Relaxed crystal structures

MnGe2Se4 (P-1), relaxed in r2SCAN+rVV10:
{"group": "P-1", "cell": {"a": 3.691, "b": 7.562, "c": 13.024, "alpha": 78.16, "beta": 88.78, "gamma": 79.91}, "sites": [["Mn", "1a", 0, 0, 0], ["Mn", "1e", 0.5, 0.5, 0], ["Ge", "2i", 0.1713, 0.1526, 0.283], ["Ge", "2i", 0.3569, 0.8207, 0.2854], ["Se", "2i", 0.071, 0.2855, 0.1009], ["Se", "2i", 0.5102, 0.7789, 0.1135], ["Se", "2i", 0.6305, 0.2433, 0.3763], ["Se", "2i", 0.9018, 0.6768, 0.3859]]}

GdSbTe3 (R3m), relaxed in r2SCAN+rVV10:
{"group": "R3m", "cell": {"a": 4.332, "c": 31.125}, "sites": [["Gd", "3a", 0, 0, 0], ["Sb", "3a", 0, 0, 0.2027], ["Te", "3a", 0, 0, 0.3872], ["Te", "3a", 0, 0, 0.6035], ["Te", "3a", 0, 0, 0.8172]]}
